Relaxed point defects in Ca11Si9As16 (P1)

Each is one defect in a periodic cell, named by the atoms that it adds and removes. Nearby atoms may have rearranged, and its site needn't be the most stable one. Unless it was free, the lattice is the bulk crystal's, which may come from another functional.

Si in place of one As atom (As47Ca33Si28, charge +3), relaxed in r2SCAN:
108
Lattice="9.7833 -6.7796 0.0372 -11.5728 -6.787 -0.0237 -0.038 0.0327 -17.5772" pbc="T T T"
Ca 0.352 -10.324 -17.554
Ca -4.47 -6.826 -17.568
Ca 4.837 -3.535 -17.555
Ca -0.005 -0.053 -17.55
As 5.023 -8.615 -17.516
Ca 2.652 -6.817 -17.543
Ca -2.308 -3.542 -17.549
As 2.385 -1.83 -17.531
As -6.94 -5.138 -17.411
As 0.199 -5.132 -17.397
As 7.34 -5.115 -17.359
Si 3.58 -9.977 -16.299
Si -3.511 -9.941 -16.335
Si 0.925 -3.183 -16.321
Ca -0.828 -7.052 -15.373
Ca -7.945 -7.038 -15.384
As -5.363 -8.763 -15.334
As 1.746 -8.781 -15.298
Ca 6.295 -7.033 -15.343
As -0.915 -1.991 -15.31
As -0.609 -11.922 -15.097
As -3.275 -5.159 -15.118
As 3.857 -5.126 -15.098
Si -2.476 -10.632 -14.367
Si -5.149 -3.879 -14.376
Si 1.979 -3.854 -14.356
Si -6.034 -10.617 -14.032
Si 1.07 -10.635 -13.997
Si -1.592 -3.862 -14.033
As -4.174 -11.901 -13.264
As -6.857 -5.152 -13.262
As 0.276 -5.137 -13.264
As -1.832 -8.757 -13.052
As 5.288 -8.759 -13.064
As 2.636 -1.945 -13.074
Ca -4.411 -7.019 -13.038
Ca 2.713 -7.003 -13.031
Ca 0.044 -0.207 -13.028
Si -2.652 -3.146 -12.085
Si 4.476 -3.116 -12.055
Si 0.018 -9.913 -12.04
As -3.415 -5.074 -10.984
As 3.723 -5.049 -10.98
As -0.715 -11.841 -10.912
Ca -8.087 -6.737 -10.873
Ca -0.955 -6.705 -10.916
Ca 6.174 -6.714 -10.915
Ca -5.932 -3.454 -10.933
Ca 1.226 -3.432 -10.917
Ca -3.241 -10.258 -10.837
As -5.72 -8.498 -10.806
As 1.394 -8.492 -10.808
As -1.27 -1.745 -10.846
Ca 2.544 -6.593 -8.791
Ca 9.668 -6.711 -8.726
Ca -4.577 -6.629 -8.745
Ca -2.433 -3.46 -8.717
Ca 4.767 -3.468 -8.656
Ca 0.24 -10.186 -8.621
As 4.882 -8.507 -8.583
As 7.227 -5.129 -8.578
As -2.155 -8.364 -8.516
As 0.174 -4.829 -8.487
As 2.287 -1.74 -8.429
As -6.916 -4.801 -8.337
Si 6.501 -7.047 -7.581
Si -0.466 -6.947 -7.571
Si -7.708 -6.947 -7.491
Si 3.331 -9.217 -6.883
Si -3.414 -9.265 -6.629
Si 0.777 -2.752 -6.64
As -5.82 -8.235 -6.502
As -1.437 -1.569 -6.458
Si 1.201 -8.211 -6.432
As 3.645 -5.094 -6.385
As -3.553 -5.017 -6.379
As -0.918 -11.884 -6.347
Si -1.614 -6.211 -5.681
Si 5.42 -6.468 -5.615
Si -8.849 -6.386 -5.566
Si -5.225 -6.29 -5.258
Si 1.909 -6.28 -5.306
Si 8.991 -6.366 -5.236
As 4.495 -8.511 -4.71
As 0.118 -4.827 -4.708
As -2.321 -8.217 -4.587
As 1.975 -1.675 -4.611
As 7.072 -5.3 -4.419
As -7.153 -5.21 -4.418
Ca 0.245 -10.104 -4.271
Ca -2.532 -3.271 -4.251
Ca 4.742 -3.319 -4.308
Si -4.187 -7.116 -3.365
Si 2.845 -7.136 -3.371
Si 0.218 -0.426 -3.365
As -0.742 -12.082 -2.265
As 3.741 -5.275 -2.262
As -5.578 -8.557 -2.181
As -3.43 -5.214 -2.234
Ca -3.22 -10.365 -2.122
As 1.447 -8.496 -2.122
Ca -0.934 -6.74 -2.074
Ca -5.953 -3.554 -2.116
Ca 1.248 -3.547 -2.079
As -1.182 -1.783 -2.118
Ca -8.016 -6.837 -2.028
Ca 6.221 -6.798 -1.925
As -2.032 -8.63 0.001

Si in place of one As atom (As47Ca33Si28, charge +2, atomic moments summing to 0.5 μB), loosely relaxed in r2SCAN:
108
Lattice="9.7833 -6.7796 0.0372 -11.5728 -6.787 -0.0237 -0.038 0.0327 -17.5772" pbc="T T T"
Ca 0.349 -10.315 -17.557
As -2.075 -8.587 -17.568
Ca -4.473 -6.816 -17.57
Ca 2.652 -6.814 -17.552
Ca -2.304 -3.535 -17.559
Ca -0.01 -0.046 -17.554
As 5.026 -8.611 -17.511
As 2.38 -1.823 -17.533
As -6.944 -5.134 -17.419
As 0.198 -5.128 -17.407
As 7.328 -5.113 -17.37
Si 3.579 -9.976 -16.302
Si -3.514 -9.943 -16.337
Si 0.926 -3.182 -16.326
Ca -7.945 -7.036 -15.386
Ca -0.825 -7.043 -15.373
As -5.367 -8.768 -15.333
As 1.744 -8.78 -15.298
Ca 6.293 -7.032 -15.344
As -0.914 -1.988 -15.312
As -0.614 -11.927 -15.104
As -3.276 -5.154 -15.126
As 3.849 -5.13 -15.108
Si -2.479 -10.634 -14.367
Si -5.152 -3.878 -14.376
Si 1.975 -3.853 -14.357
Si 1.068 -10.641 -14.004
Si -1.594 -3.859 -14.034
Si 5.532 -3.839 -14.011
As -6.858 -5.151 -13.267
As 0.274 -5.132 -13.265
As 7.396 -5.12 -13.246
As -1.831 -8.759 -13.055
As 5.283 -8.759 -13.06
As 2.63 -1.952 -13.063
Ca -4.408 -7.019 -13.042
Ca 2.708 -7 -13.027
Ca 0.044 -0.213 -13.025
Si -2.653 -3.149 -12.082
Si 4.479 -3.123 -12.054
Si 0.02 -9.921 -12.047
As -3.426 -5.075 -10.993
As 3.727 -5.054 -10.976
As -0.704 -11.853 -10.927
Ca -8.069 -6.746 -10.867
Ca -0.953 -6.702 -10.886
Ca 6.178 -6.717 -10.899
Ca -5.939 -3.475 -10.914
Ca 1.218 -3.467 -10.868
Ca -3.234 -10.276 -10.832
As -5.704 -8.509 -10.824
As 1.394 -8.503 -10.821
As -1.266 -1.751 -10.842
Ca 2.528 -6.603 -8.783
Ca -1.901 -13.479 -8.734
Ca -4.573 -6.639 -8.74
Ca -2.419 -3.473 -8.706
Ca 4.76 -3.453 -8.654
Ca 0.246 -10.204 -8.631
As 4.898 -8.493 -8.582
As 7.217 -5.124 -8.576
As 0.109 -4.97 -8.56
As -2.187 -8.432 -8.525
As 2.317 -1.675 -8.484
As -6.897 -4.784 -8.301
Si -0.503 -7.018 -7.585
Si 6.508 -7.037 -7.552
Si -7.702 -6.932 -7.499
Si 3.348 -9.21 -6.879
Si -3.438 -9.358 -6.619
Si 0.865 -2.72 -6.629
As -5.813 -8.232 -6.507
As -1.412 -1.531 -6.473
Si 1.206 -8.23 -6.439
As 3.617 -5.078 -6.376
As -3.531 -5.046 -6.379
As -0.913 -11.869 -6.334
Si -1.614 -6.272 -5.672
Si -8.825 -6.354 -5.565
Si 5.412 -6.428 -5.607
Si -5.221 -6.289 -5.257
Si 1.886 -6.291 -5.308
Si 8.984 -6.342 -5.223
As 4.516 -8.486 -4.712
As 0.079 -4.903 -4.661
As -2.349 -8.258 -4.564
As 2.002 -1.608 -4.557
As 7.064 -5.259 -4.405
As -7.129 -5.166 -4.42
Ca 0.243 -10.096 -4.26
Ca -2.503 -3.276 -4.276
Ca 4.727 -3.294 -4.305
Si -4.184 -7.113 -3.36
Si 2.859 -7.133 -3.38
Si 0.229 -0.391 -3.353
As 3.737 -5.262 -2.262
As -0.751 -12.045 -2.241
As -5.589 -8.54 -2.17
As -3.428 -5.203 -2.231
Ca -3.222 -10.343 -2.126
As 1.459 -8.493 -2.122
Ca -8.037 -6.831 -2.065
Ca -0.932 -6.739 -2.108
Ca -5.937 -3.542 -2.122
Ca 1.243 -3.541 -2.103
As -1.179 -1.772 -2.129
Ca 6.21 -6.801 -1.947
Ca 4.868 -3.558 0.016

As in place of one Ca atom (As49Ca32Si27, charge +1), relaxed in r2SCAN:
108
Lattice="9.7833 -6.7796 0.0372 -11.5728 -6.787 -0.0237 -0.038 0.0327 -17.5772" pbc="T T T"
Ca -2.27 -3.508 -17.573
As 2.352 -1.787 -17.563
As -2.105 -8.577 -17.544
Ca -4.458 -6.83 -17.521
As -6.852 -5.022 -17.503
As 0.169 -5.115 -17.43
As 7.278 -5.12 -17.419
Si -3.548 -9.972 -16.352
Si 0.921 -3.17 -16.351
Si 3.555 -9.903 -16.207
Ca -7.96 -7.092 -15.398
Ca -0.848 -7.013 -15.371
Ca 6.306 -7.038 -15.378
As -5.384 -8.787 -15.328
As 1.706 -8.748 -15.29
As -0.923 -1.986 -15.328
As -0.595 -11.933 -15.151
As 3.843 -5.171 -15.142
As -3.286 -5.129 -15.144
Si -2.484 -10.658 -14.394
Si 1.963 -3.883 -14.388
Si -5.135 -3.862 -14.339
Si 1.059 -10.646 -14.015
Si -1.59 -3.857 -14.032
Si 5.524 -3.884 -14.027
As -6.854 -5.165 -13.332
As 7.396 -5.161 -13.275
As 0.269 -5.144 -13.273
As -1.824 -8.78 -13.098
As 5.302 -8.748 -13.053
As 2.631 -2.006 -13.092
Ca -4.393 -7.032 -13.043
Ca 2.721 -7.012 -13.004
Ca 0.062 -0.241 -13.041
Si 0.016 -9.949 -12.055
Si -2.635 -3.156 -12.071
Si 4.479 -3.178 -12.068
As -0.731 -11.883 -10.985
As -3.4 -5.089 -11.002
As 3.725 -5.096 -10.968
As -5.693 -8.563 -10.883
Ca -8.069 -6.79 -10.879
Ca -0.949 -6.771 -10.852
As -1.234 -1.76 -10.859
Ca -3.223 -10.281 -10.849
As 1.429 -8.556 -10.85
Ca 6.187 -6.74 -10.814
Ca -5.897 -3.507 -10.842
Ca 1.22 -3.509 -10.829
Ca -1.898 -13.46 -8.726
Ca 0.308 -10.253 -8.669
Ca -4.568 -6.697 -8.749
Ca 2.542 -6.68 -8.715
As -7.026 -5.127 -8.673
Ca -2.377 -3.456 -8.686
Ca 4.741 -3.456 -8.672
As -2.156 -8.485 -8.577
As 0.084 -5.094 -8.623
As 7.238 -5.035 -8.588
As 2.284 -1.703 -8.553
As 4.966 -8.453 -8.519
Si -7.739 -7.013 -7.558
Si -0.629 -7.005 -7.525
Si 6.506 -6.959 -7.511
Si -3.485 -9.582 -6.684
Si 0.992 -2.762 -6.654
Si 3.679 -9.476 -6.582
As -5.863 -8.252 -6.497
As 1.252 -8.236 -6.475
As -1.417 -1.445 -6.508
As -3.593 -5.029 -6.364
As -0.903 -11.817 -6.349
As 3.5 -5.002 -6.345
Si -8.81 -6.329 -5.604
Si -1.724 -6.319 -5.59
Si 5.4 -6.276 -5.588
Si -5.296 -6.273 -5.281
Si 1.832 -6.286 -5.234
Si 8.967 -6.273 -5.241
As 4.692 -8.258 -4.495
As -0.051 -5.073 -4.461
As -7.138 -5.04 -4.477
As 7.104 -5.02 -4.491
As 1.992 -1.516 -4.494
As -2.456 -8.268 -4.442
Ca 0.237 -10.026 -4.276
Ca -2.486 -3.205 -4.313
Ca 4.65 -3.228 -4.27
Si -4.283 -7.103 -3.365
Si 0.202 -0.303 -3.356
Si 2.895 -7.115 -3.342
As -0.8 -11.955 -2.226
Ca -8.121 -6.768 -2.187
Ca 6.163 -6.725 -2.161
As 3.663 -5.184 -2.225
As -3.533 -5.142 -2.207
Ca -3.273 -10.265 -2.146
As -5.68 -8.457 -2.102
As 1.535 -8.538 -2.107
Ca -0.926 -6.809 -2.107
Ca 1.184 -3.498 -2.149
As -1.215 -1.699 -2.131
As -5.715 -3.779 -1.813
As 4.991 -8.773 -0.105
Ca 0.374 -10.285 -0.041
Ca 2.648 -6.821 -0.015
Ca 4.823 -3.553 0.004
Ca 0.001 -0.035 -0.003

As in place of one Ca atom (As49Ca32Si27, charge +3), loosely relaxed in r2SCAN:
108
Lattice="9.7833 -6.7796 0.0372 -11.5728 -6.787 -0.0237 -0.038 0.0327 -17.5772" pbc="T T T"
Ca 0.359 -10.299 -17.554
Ca -2.329 -3.532 -17.558
Ca -0.044 -0.015 -17.554
As -2.096 -8.586 -17.539
As 5.034 -8.588 -17.547
Ca 2.631 -6.812 -17.547
Ca 4.773 -3.523 -17.54
As 2.315 -1.817 -17.526
As -6.921 -5.117 -17.429
As 0.152 -5.128 -17.404
As 7.279 -5.119 -17.386
Si -3.549 -9.961 -16.337
Si 3.594 -9.95 -16.32
Si 0.881 -3.193 -16.306
Ca -7.961 -7.046 -15.398
Ca -0.83 -7.049 -15.365
Ca 6.273 -7.039 -15.354
As -5.397 -8.786 -15.342
As 1.75 -8.773 -15.301
As -0.967 -2.027 -15.265
As -0.618 -11.93 -15.121
As -3.294 -5.179 -15.064
As 3.816 -5.165 -15.111
Si -2.492 -10.653 -14.377
Si -5.16 -3.872 -14.381
Si 1.948 -3.885 -14.356
Si 1.069 -10.646 -14.026
Si -1.628 -3.899 -13.952
Si 5.504 -3.869 -14.025
As -6.852 -5.144 -13.287
As 7.38 -5.146 -13.257
As 0.251 -5.164 -13.235
As -1.822 -8.771 -13.082
As 2.601 -2 -13.072
As 5.266 -8.755 -13.021
Ca -4.476 -7.091 -13.036
Ca 2.688 -7.016 -13.011
Ca 0.058 -0.227 -13.042
Si 0.027 -9.951 -12.064
Si 4.476 -3.149 -12.064
Si -2.686 -3.066 -11.996
As 3.726 -5.095 -10.967
As -0.685 -11.875 -10.941
Ca -3.236 -10.264 -10.908
Ca -8.029 -6.822 -10.947
Ca -0.95 -6.804 -10.884
Ca 6.179 -6.687 -10.862
As -3.45 -5.159 -10.913
Ca -5.947 -3.479 -10.889
As -5.706 -8.564 -10.828
As 1.414 -8.56 -10.813
Ca 1.208 -3.526 -10.846
As -1.25 -1.711 -10.805
As -4.521 -6.101 -8.781
Ca -1.873 -13.417 -8.73
Ca 2.534 -6.654 -8.748
Ca 4.716 -3.461 -8.715
Ca 0.316 -10.236 -8.65
As -2.234 -8.526 -8.55
As -6.852 -5.204 -8.643
As 0.046 -5.139 -8.637
Ca -2.325 -3.395 -8.64
As 5.014 -8.369 -8.484
As 2.263 -1.709 -8.53
As -4.229 -11.603 -8.4
Si -7.68 -7.12 -7.581
Si -0.622 -7.068 -7.585
Si 6.563 -6.859 -7.485
Si -3.638 -9.433 -6.787
Si 3.71 -9.302 -6.62
Si 0.966 -2.676 -6.616
As -5.864 -8.323 -6.466
As 1.299 -8.258 -6.493
As -3.642 -5.106 -6.47
As -1.404 -1.399 -6.51
As -0.821 -11.851 -6.374
As 3.501 -4.973 -6.358
Si -1.737 -6.431 -5.675
Si -8.763 -6.372 -5.644
Si 5.432 -6.177 -5.589
Si -2.552 -13.03 -5.266
Si -5.298 -6.353 -5.266
Si 1.832 -6.278 -5.283
As -2.527 -8.456 -4.681
As -4.392 -11.661 -4.622
As 4.722 -8.213 -4.58
As -0.118 -5.199 -4.486
As -7.122 -5.14 -4.488
As 1.994 -1.526 -4.523
Ca 0.238 -10.063 -4.295
Ca -2.415 -3.223 -4.348
Ca 4.598 -3.243 -4.217
Si -4.236 -7.179 -3.392
Si 2.87 -7.082 -3.363
Si 0.218 -0.297 -3.348
As -3.413 -5.236 -2.361
As -0.761 -11.976 -2.22
As 1.501 -8.518 -2.159
As 3.656 -5.198 -2.224
As -1.218 -1.699 -2.165
Ca -3.244 -10.305 -2.079
As -5.647 -8.515 -2.129
Ca -8.077 -6.788 -2.071
Ca 6.167 -6.719 -2.074
Ca -5.905 -3.539 -2.142
Ca 1.163 -3.525 -2.106
Ca -0.927 -6.802 -2.032
Ca -4.438 -6.838 -0.01

As in place of one Ca atom (As49Ca32Si27, charge -1), relaxed in r2SCAN:
108
Lattice="9.7833 -6.7796 0.0372 -11.5728 -6.787 -0.0237 -0.038 0.0327 -17.5772" pbc="T T T"
As 5.004 -8.785 -17.528
As -2.121 -8.594 -17.546
Ca -4.52 -6.797 -17.53
As 2.362 -1.789 -17.544
As 0.206 -5.129 -17.413
As 7.27 -5.141 -17.41
As -7.017 -5.217 -17.303
Si 3.483 -10.076 -16.263
Si -3.554 -9.985 -16.346
Si 0.938 -3.176 -16.345
Ca 6.319 -7.064 -15.374
Ca -0.852 -7.045 -15.385
As -5.397 -8.808 -15.319
As 1.712 -8.784 -15.282
Ca -7.979 -7.083 -15.332
As -0.912 -2.001 -15.316
As -0.63 -11.935 -15.135
As 3.834 -5.188 -15.135
As -3.297 -5.146 -15.142
Si -2.504 -10.672 -14.377
Si -5.184 -3.894 -14.353
Si 1.955 -3.9 -14.376
Si 1.049 -10.672 -14.011
Si -1.605 -3.874 -14.038
Si 5.511 -3.898 -14.023
As 0.255 -5.166 -13.274
As 7.376 -5.174 -13.258
As -6.872 -5.153 -13.223
As -1.844 -8.787 -13.087
As 5.286 -8.771 -13.065
As 2.601 -2.031 -13.055
Ca -4.416 -7.026 -13.046
Ca 2.709 -7.039 -13.014
Ca 0.049 -0.244 -13.035
Si 0.002 -9.967 -12.058
Si -2.652 -3.168 -12.078
Si 4.465 -3.19 -12.064
As -0.746 -11.896 -10.968
As -3.409 -5.093 -10.989
As 3.713 -5.112 -10.968
As -5.696 -8.573 -10.889
Ca -8.077 -6.801 -10.885
Ca -0.971 -6.79 -10.861
As -1.248 -1.771 -10.862
Ca -3.229 -10.286 -10.849
As 1.409 -8.565 -10.845
Ca 6.175 -6.754 -10.828
Ca -5.902 -3.497 -10.835
Ca 1.201 -3.524 -10.825
Ca 0.296 -10.258 -8.662
Ca -4.578 -6.686 -8.736
Ca 2.512 -6.671 -8.728
Ca 9.663 -6.695 -8.679
As -7.033 -5.134 -8.701
As 0.052 -5.108 -8.661
Ca 4.752 -3.455 -8.684
Ca -2.384 -3.444 -8.667
As -2.175 -8.483 -8.564
As 7.244 -5.035 -8.628
As 2.29 -1.719 -8.556
As 4.958 -8.425 -8.544
Si -7.736 -7.018 -7.59
Si -0.66 -6.984 -7.523
Si 6.504 -6.935 -7.521
Si -3.476 -9.551 -6.659
Si 3.638 -9.415 -6.628
Si 1.13 -2.803 -6.587
As -5.861 -8.248 -6.497
As 1.218 -8.202 -6.488
As -1.465 -1.446 -6.502
As -0.923 -11.812 -6.357
As 3.408 -4.897 -6.388
As -3.617 -5.006 -6.346
Si -8.795 -6.303 -5.654
Si 5.351 -6.172 -5.659
Si -1.741 -6.283 -5.581
Si -5.315 -6.259 -5.262
Si 1.789 -6.24 -5.254
Si 8.951 -6.287 -5.245
As 4.627 -8.156 -4.647
As -2.461 -8.261 -4.461
As -7.169 -5.031 -4.524
As -0.073 -5.026 -4.473
As 2.042 -1.493 -4.51
As 7.084 -5.068 -4.441
Ca -6.923 -10.002 -4.286
Ca 0.253 -10.024 -4.275
Ca -2.634 -3.139 -4.234
Si 2.847 -7.099 -3.371
Si 0.238 -0.297 -3.37
Si -4.288 -7.11 -3.343
As -0.794 -11.943 -2.239
Ca 6.129 -6.877 -2.151
As -3.317 -5.246 -2.183
As 3.681 -5.208 -2.235
Ca -3.286 -10.291 -2.135
As -5.688 -8.484 -2.106
As 1.5 -8.5 -2.125
Ca -0.878 -6.805 -2.12
Ca -8 -6.607 -2.131
Ca 1.206 -3.491 -2.142
As -4.862 -3.286 -2.095
As -1.159 -1.69 -2.143
Ca 0.424 -10.323 -0.025
Ca 2.665 -6.879 -0.026
Ca 4.815 -3.569 0.006
Ca -2.197 -3.549 -0.009
Ca 0.026 -0.027 -0.016

As in place of one Ca atom (As49Ca32Si27, charge -3), loosely relaxed in r2SCAN:
108
Lattice="9.7833 -6.7796 0.0372 -11.5728 -6.787 -0.0237 -0.038 0.0327 -17.5772" pbc="T T T"
Ca -4.484 -6.797 -17.579
As -2.088 -8.572 -17.54
As 5.021 -8.593 -17.531
As 2.394 -1.803 -17.539
As -6.957 -5.124 -17.433
As 0.19 -5.126 -17.426
As 7.314 -5.113 -17.405
Si 0.939 -3.176 -16.369
Si -3.522 -9.962 -16.343
Si 3.58 -9.967 -16.324
Ca -7.942 -7.035 -15.387
Ca -0.836 -7.023 -15.368
Ca 6.295 -7.022 -15.374
As -0.893 -1.966 -15.397
As -5.38 -8.79 -15.341
As 1.735 -8.775 -15.311
As 3.834 -5.155 -15.159
As -3.281 -5.128 -15.205
As -0.608 -11.919 -15.126
Si -2.49 -10.647 -14.362
Si -5.15 -3.87 -14.396
Si 1.958 -3.878 -14.395
Si -1.575 -3.838 -14.127
Si 1.079 -10.645 -14.01
Si 5.513 -3.878 -14.033
As -6.836 -5.142 -13.272
As 0.26 -5.137 -13.279
As 7.391 -5.139 -13.24
As -1.812 -8.773 -13.064
As 5.279 -8.749 -13.095
Ca -4.393 -7.042 -13.054
As 2.623 -2.007 -13.106
Ca 2.715 -7.022 -13.026
Ca 0.061 -0.23 -13.044
Si -2.6 -3.115 -12.2
Si 4.491 -3.162 -12.069
Si 0.039 -9.945 -12.042
As -3.262 -5.089 -11.247
As 3.707 -5.1 -10.996
As -0.707 -11.865 -10.943
As -5.697 -8.557 -10.871
Ca -8.062 -6.859 -10.881
As -1.24 -1.753 -10.91
Ca -3.229 -10.235 -10.769
As 1.46 -8.558 -10.833
Ca -0.96 -6.765 -10.754
Ca 6.152 -6.79 -10.815
Ca -5.792 -3.575 -10.775
Ca 1.199 -3.499 -10.841
Ca -2.553 -3.544 -8.793
Ca 2.529 -6.658 -8.693
Ca 9.689 -6.735 -8.719
Ca 4.807 -3.456 -8.679
Ca 0.264 -10.136 -8.581
As -7.186 -5.203 -8.606
As 7.253 -5.122 -8.635
As 2.262 -1.812 -8.61
As 4.939 -8.42 -8.527
As -2.183 -8.322 -8.504
As -4.809 -5.504 -8.528
As 0.051 -4.961 -8.533
Si -7.766 -7.205 -7.49
Si 6.551 -7.031 -7.539
Si -0.783 -6.828 -7.285
Si 0.847 -3.023 -6.839
Si -3.386 -9.399 -6.685
Si 3.795 -9.633 -6.584
As 1.105 -8.113 -6.57
As -5.812 -8.225 -6.468
As -1.392 -1.541 -6.535
As -0.892 -11.913 -6.354
As -4.209 -4.493 -6.377
As 3.626 -5.066 -6.342
Si -8.861 -6.461 -5.578
Si 5.479 -6.369 -5.587
Si 1.916 -6.328 -5.277
Si -1.813 -6.131 -5.316
Si 8.998 -6.372 -5.23
Si -5.343 -6.248 -5.237
As 4.765 -8.36 -4.47
As -2.392 -8.339 -4.449
As -7.257 -5.15 -4.435
As 0.137 -5.071 -4.434
As 7.132 -5.147 -4.438
As 2.015 -1.604 -4.397
Ca -6.876 -10.035 -4.301
Ca 0.231 -10.018 -4.346
Ca -2.364 -3.376 -4.333
Si -4.195 -7.097 -3.378
Si 2.941 -7.147 -3.373
Si 0.263 -0.357 -3.333
As -0.796 -11.961 -2.226
Ca -3.25 -10.273 -2.168
As -3.459 -5.188 -2.211
As 3.719 -5.235 -2.234
Ca -5.925 -3.539 -2.174
As -5.641 -8.479 -2.131
As 1.485 -8.502 -2.138
Ca -8.121 -6.82 -2.141
Ca -0.95 -6.769 -2.15
Ca 6.193 -6.826 -2.112
Ca 1.246 -3.507 -2.142
As -1.176 -1.742 -2.13
Ca -2.262 -3.547 -0.053
Ca 0.387 -10.328 -0.016
Ca 2.682 -6.841 -0.001
Ca 4.866 -3.553 -0.03
Ca 0.022 -0.053 -0.014

As in place of one Ca atom (As49Ca32Si27, charge -5), loosely relaxed in r2SCAN:
108
Lattice="9.7833 -6.7796 0.0372 -11.5728 -6.787 -0.0237 -0.038 0.0327 -17.5772" pbc="T T T"
Ca -4.486 -6.78 -17.556
As -2.104 -8.558 -17.543
As 5.008 -8.572 -17.473
Ca 2.627 -6.774 -17.547
As 0.176 -5.091 -17.456
As -6.954 -5.097 -17.431
As 7.294 -5.083 -17.408
Si 0.912 -3.131 -16.404
Si -3.554 -9.93 -16.345
Si 3.556 -9.944 -16.301
Ca -7.956 -7.001 -15.4
Ca -0.858 -6.974 -15.382
Ca 6.284 -6.956 -15.353
As -0.919 -1.918 -15.397
As -5.386 -8.734 -15.317
As 1.706 -8.746 -15.318
As -0.64 -11.893 -15.15
As -3.301 -5.092 -15.157
As 3.804 -5.087 -15.182
Si -2.52 -10.616 -14.375
Si -5.175 -3.823 -14.372
Si 1.934 -3.793 -14.425
Si -1.61 -3.764 -14.093
Si 1.04 -10.615 -14.017
Si 5.483 -3.826 -14.021
As -6.863 -5.109 -13.285
As 0.248 -5.051 -13.309
As -4.217 -11.863 -13.238
As -1.848 -8.737 -13.124
As 5.242 -8.667 -13.126
Ca 2.712 -6.944 -13.058
As 2.594 -1.926 -13.148
Ca 0.036 -0.17 -13.036
Ca -4.356 -7.005 -12.931
Si -2.645 -3.008 -12.162
Si -0.02 -9.888 -12.077
Si 4.411 -3.119 -12.079
As -3.356 -4.942 -11.142
As -0.771 -11.796 -10.985
As 1.442 -8.495 -10.955
As 3.652 -5.058 -10.99
As -5.795 -8.524 -10.878
Ca -0.857 -6.578 -10.873
As -1.279 -1.644 -10.9
Ca -8.03 -6.632 -10.803
Ca -5.864 -3.452 -10.821
Ca 1.218 -3.317 -10.837
Ca -3.274 -10.091 -10.697
Ca 6.095 -6.731 -10.747
As -3.126 -7.274 -9.186
Ca -1.926 -13.399 -8.709
As -9.231 -8.37 -8.716
Ca 2.351 -6.732 -8.652
Ca -2.504 -3.583 -8.712
Ca 4.731 -3.414 -8.657
Ca 0.287 -10.05 -8.638
As 4.864 -8.495 -8.563
As -7.058 -4.902 -8.58
As 0.165 -4.738 -8.564
As 7.125 -5.156 -8.506
As -2.405 -9.271 -7.977
Si -1.003 -7.197 -7.989
Si -7.71 -6.868 -7.566
Si 6.464 -7.136 -7.502
Si 0.921 -2.974 -7.162
Si 3.661 -9.769 -6.555
As -1.373 -1.546 -6.575
As -5.973 -8.205 -6.453
As 1.538 -8.493 -6.426
As -0.891 -11.888 -6.287
As 3.594 -5.141 -6.307
Si -3.906 -9.573 -6.152
As -3.589 -4.965 -6.249
Si -1.717 -6.391 -5.85
Si -8.809 -6.397 -5.568
Si 5.43 -6.477 -5.533
Si 1.904 -6.466 -5.282
Si -5.242 -6.285 -5.274
Si 9.014 -6.423 -5.211
As -0.014 -5.269 -4.592
As -2.443 -8.277 -4.491
As -7.115 -5.064 -4.498
Ca 0.245 -10.038 -4.294
As 4.714 -8.4 -4.335
As 7.118 -5.364 -4.295
Ca -2.329 -3.29 -4.284
Ca 4.78 -3.314 -4.3
As 2.149 -1.533 -4.302
Si -4.21 -7.069 -3.342
Si 2.942 -7.116 -3.305
Si 0.323 -0.364 -3.322
As -0.791 -11.937 -2.204
Ca -3.26 -10.291 -2.174
Ca -8.076 -6.763 -2.165
Ca -0.975 -6.776 -2.157
As -3.433 -5.171 -2.187
As 3.705 -5.18 -2.179
Ca -5.916 -3.491 -2.157
Ca 1.24 -3.509 -2.227
As -5.619 -8.483 -2.119
As 1.467 -8.475 -2.081
As -1.137 -1.732 -2.09
Ca 6.131 -6.882 -2.025
Ca 0.38 -10.299 -0.016
Ca -2.269 -3.52 -0.031
Ca 4.852 -3.504 -0.013
As 2.414 -1.798 0.009
Ca 0.023 -0.018 -0.004
